Relaxed structures from a DFT study of Re on Rh's site in Rh (Fm-3m)

They can include metastable forms and reference structures, such as a clean host or a free molecule. Learned potentials proposed many of the starting structures, and made any amorphous part.

A periodic cell (ReRh215), relaxed in r2SCAN:
216
Lattice="0 11.4064 11.4064 11.4064 0 11.4064 11.4064 11.4064 0" pbc="T T T"
Re 0 0 0
Rh 1.884 1.884 0
Rh 3.817 3.817 0
Rh 5.703 5.703 0
Rh 7.59 7.59 0
Rh 9.523 9.523 0
Rh 1.884 0 1.884
Rh 0 1.884 1.884
Rh 3.799 1.9 1.9
Rh 1.9 3.799 1.9
Rh 5.703 3.801 1.902
Rh 3.801 5.703 1.902
Rh 7.605 5.703 1.902
Rh 5.703 7.605 1.902
Rh 9.506 7.607 1.9
Rh 7.607 9.506 1.9
Rh 11.406 9.523 1.884
Rh 9.523 11.406 1.884
Rh 3.817 0 3.817
Rh 1.9 1.9 3.799
Rh 5.703 1.902 3.801
Rh 0 3.817 3.817
Rh 3.8 3.8 3.8
Rh 7.604 3.803 3.803
Rh 1.902 5.703 3.801
Rh 5.703 5.703 3.803
Rh 9.504 5.703 3.801
Rh 3.803 7.604 3.803
Rh 7.606 7.606 3.8
Rh 11.406 7.59 3.817
Rh 5.703 9.504 3.801
Rh 9.506 9.506 3.799
Rh 13.307 9.506 3.799
Rh 7.59 11.406 3.817
Rh 11.406 11.406 3.811
Rh 9.506 13.307 3.799
Rh 5.703 0 5.703
Rh 3.801 1.902 5.703
Rh 7.605 1.902 5.703
Rh 1.902 3.801 5.703
Rh 5.703 3.803 5.703
Rh 9.504 3.801 5.703
Rh 0 5.703 5.703
Rh 3.803 5.703 5.703
Rh 7.604 5.703 5.703
Rh 11.406 5.703 5.703
Rh 1.902 7.605 5.703
Rh 5.703 7.604 5.703
Rh 9.504 7.605 5.703
Rh 13.309 7.605 5.703
Rh 3.801 9.504 5.703
Rh 7.605 9.504 5.703
Rh 11.406 9.506 5.701
Rh 15.208 9.504 5.703
Rh 5.703 11.406 5.703
Rh 9.506 11.406 5.701
Rh 13.307 11.406 5.701
Rh 7.605 13.309 5.703
Rh 11.406 13.307 5.701
Rh 9.504 15.208 5.703
Rh 7.59 0 7.59
Rh 5.703 1.902 7.605
Rh 9.506 1.9 7.607
Rh 3.803 3.803 7.604
Rh 7.606 3.8 7.606
Rh 11.406 3.817 7.59
Rh 1.902 5.703 7.605
Rh 5.703 5.703 7.604
Rh 9.504 5.703 7.605
Rh 13.309 5.703 7.605
Rh 0 7.59 7.59
Rh 3.8 7.606 7.606
Rh 7.604 7.604 7.604
Rh 11.406 7.604 7.604
Rh 15.209 7.604 7.604
Rh 1.9 9.506 7.607
Rh 5.703 9.504 7.605
Rh 9.505 9.505 7.605
Rh 13.308 9.505 7.605
Rh 17.109 9.504 7.605
Rh 3.817 11.406 7.59
Rh 7.604 11.406 7.604
Rh 11.406 11.406 7.605
Rh 15.208 11.406 7.604
Rh 5.703 13.309 7.605
Rh 9.505 13.308 7.605
Rh 13.308 13.308 7.605
Rh 7.604 15.209 7.604
Rh 11.406 15.208 7.604
Rh 9.504 17.109 7.605
Rh 9.523 0 9.523
Rh 7.607 1.9 9.506
Rh 11.406 1.884 9.523
Rh 5.703 3.801 9.504
Rh 9.506 3.799 9.506
Rh 13.307 3.799 9.506
Rh 3.801 5.703 9.504
Rh 7.605 5.703 9.504
Rh 11.406 5.701 9.506
Rh 15.208 5.703 9.504
Rh 1.9 7.607 9.506
Rh 5.703 7.605 9.504
Rh 9.505 7.605 9.505
Rh 13.308 7.605 9.505
Rh 17.109 7.605 9.504
Rh 0 9.523 9.523
Rh 3.799 9.506 9.506
Rh 7.605 9.505 9.505
Rh 11.406 9.505 9.505
Rh 15.208 9.505 9.505
Rh 19.014 9.506 9.506
Rh 1.884 11.406 9.523
Rh 5.701 11.406 9.506
Rh 9.505 11.406 9.505
Rh 13.308 11.406 9.505
Rh 17.112 11.406 9.506
Rh 3.799 13.307 9.506
Rh 7.605 13.308 9.505
Rh 11.406 13.308 9.505
Rh 15.208 13.308 9.505
Rh 5.703 15.208 9.504
Rh 9.505 15.208 9.505
Rh 13.308 15.208 9.505
Rh 7.605 17.109 9.504
Rh 11.406 17.112 9.506
Rh 9.506 19.014 9.506
Rh 9.523 1.884 11.406
Rh 7.59 3.817 11.406
Rh 11.406 3.811 11.406
Rh 5.703 5.703 11.406
Rh 9.506 5.701 11.406
Rh 13.307 5.701 11.406
Rh 3.817 7.59 11.406
Rh 7.604 7.604 11.406
Rh 11.406 7.605 11.406
Rh 15.208 7.604 11.406
Rh 1.884 9.523 11.406
Rh 5.701 9.506 11.406
Rh 9.505 9.505 11.406
Rh 13.308 9.505 11.406
Rh 17.112 9.506 11.406
Rh 3.811 11.406 11.406
Rh 7.605 11.406 11.406
Rh 11.406 11.406 11.406
Rh 15.208 11.406 11.406
Rh 19.002 11.406 11.406
Rh 5.701 13.307 11.406
Rh 9.505 13.308 11.406
Rh 13.308 13.308 11.406
Rh 17.112 13.307 11.406
Rh 7.604 15.208 11.406
Rh 11.406 15.208 11.406
Rh 15.208 15.208 11.406
Rh 9.506 17.112 11.406
Rh 13.307 17.112 11.406
Rh 11.406 19.002 11.406
Rh 9.506 3.799 13.307
Rh 7.605 5.703 13.309
Rh 11.406 5.701 13.307
Rh 5.703 7.605 13.309
Rh 9.505 7.605 13.308
Rh 13.308 7.605 13.308
Rh 3.799 9.506 13.307
Rh 7.605 9.505 13.308
Rh 11.406 9.505 13.308
Rh 15.208 9.505 13.308
Rh 5.701 11.406 13.307
Rh 9.505 11.406 13.308
Rh 13.308 11.406 13.308
Rh 17.112 11.406 13.307
Rh 7.605 13.308 13.308
Rh 11.406 13.308 13.308
Rh 15.208 13.308 13.308
Rh 19.014 13.307 13.307
Rh 9.505 15.208 13.308
Rh 13.308 15.208 13.308
Rh 17.109 15.208 13.309
Rh 11.406 17.112 13.307
Rh 15.208 17.109 13.309
Rh 13.307 19.014 13.307
Rh 9.504 5.703 15.208
Rh 7.604 7.604 15.209
Rh 11.406 7.604 15.208
Rh 5.703 9.504 15.208
Rh 9.505 9.505 15.208
Rh 13.308 9.505 15.208
Rh 7.604 11.406 15.208
Rh 11.406 11.406 15.208
Rh 15.208 11.406 15.208
Rh 9.505 13.308 15.208
Rh 13.308 13.308 15.208
Rh 17.109 13.309 15.208
Rh 11.406 15.208 15.208
Rh 15.209 15.209 15.209
Rh 19.013 15.206 15.206
Rh 13.309 17.109 15.208
Rh 17.11 17.11 15.209
Rh 15.206 19.013 15.206
Rh 9.504 7.605 17.109
Rh 7.605 9.504 17.109
Rh 11.406 9.506 17.112
Rh 9.506 11.406 17.112
Rh 13.307 11.406 17.112
Rh 11.406 13.307 17.112
Rh 15.208 13.309 17.109
Rh 13.309 15.208 17.109
Rh 17.11 15.209 17.11
Rh 15.209 17.11 17.11
Rh 19.01 17.11 17.11
Rh 17.11 19.01 17.11
Rh 9.506 9.506 19.014
Rh 11.406 11.406 19.002
Rh 13.307 13.307 19.014
Rh 15.206 15.206 19.013
Rh 17.11 17.11 19.01
Rh 19.013 19.013 19.013
